Relaxed structures from a DFT study of gaseous ZnCl2(NCMe); name: (acetonitrile)dichlorozinc

They can include metastable forms and fragments. An ion may have rearranged or come apart. Learned potentials proposed many of the starting structures.

The neutral form of ZnCl2(NCMe) (2 C, 2 Cl, 3 H, 1 N and 1 Zn atoms, singlet), relaxed in ωB97X-D3(BJ):
9
pbc="F F F"
Zn 0.476 1.131 2.387
Cl 2.561 1.606 2.39
Cl -1.388 1.151 3.432
C -0.36 -0.855 -1.81
C -0.109 -0.246 -0.512
N 0.088 0.233 0.507
H -0.775 -1.854 -1.666
H -1.07 -0.242 -2.365
H 0.577 -0.924 -2.364

The cation of ZnCl2(NCMe) (2 C, 2 Cl, 3 H, 1 N and 1 Zn atoms, charge +1, doublet), relaxed in ωB97X-D3(BJ):
9
pbc="F F F"
Zn 0.416 0.962 2.032
Cl 2.055 1.487 3.403
Cl -0.6 1.915 3.738
C -0.401 -0.935 -1.97
C -0.14 -0.327 -0.681
N 0.066 0.153 0.337
H -0.41 -2.021 -1.854
H -1.371 -0.592 -2.337
H 0.386 -0.642 -2.667

The anion of ZnCl2(NCMe) (2 C, 2 Cl, 3 H, 1 N and 1 Zn atoms, charge -1, doublet), relaxed in ωB97X-D3(BJ):
9
pbc="F F F"
Zn 0.121 -3.396 0.005
Cl 1.445 -2.091 -1.321
Cl -1.32 -2.239 1.349
C 0.064 0.821 -0.094
C -0.259 2.219 0.18
N -0.507 3.323 0.391
H -0.544 0.15 0.515
H -0.113 0.589 -1.144
H 1.114 0.624 0.119

The neutral form of ZnCl(NCMe) (2 C, 1 Cl, 3 H, 1 N and 1 Zn atoms, doublet), relaxed in ωB97X-D3(BJ):
8
pbc="F F F"
Zn -0.977 -0.072 2.719
Cl -0.542 -1.972 1.664
C 0.405 0.094 -1.137
C -0.031 0.85 0.026
N -0.384 1.4 0.973
H 0.329 -0.965 -0.879
H 1.438 0.346 -1.378
H -0.238 0.318 -1.988

The cation of ZnCl(NCMe) (2 C, 1 Cl, 3 H, 1 N and 1 Zn atoms, charge +1, singlet), relaxed in ωB97X-D3(BJ):
8
pbc="F F F"
Zn -0.832 -0.814 2.472
Cl -1.455 -1.42 4.325
C 0.533 0.52 -1.582
C 0.091 0.088 -0.273
N -0.259 -0.253 0.763
H 1.021 -0.317 -2.085
H 1.237 1.347 -1.463
H -0.335 0.848 -2.158

The anion of ZnCl(NCMe) (2 C, 1 Cl, 3 H, 1 N and 1 Zn atoms, charge -1, singlet), relaxed in ωB97X-D3(BJ):
8
pbc="F F F"
Zn 0.557 -2.658 1.868
Cl -1.79 -1.789 1.606
C 0.212 0.343 -0.301
C 0.179 1.543 -1.134
N 0.161 2.486 -1.792
H -0.774 0.093 0.094
H 0.888 0.49 0.542
H 0.568 -0.508 -0.883
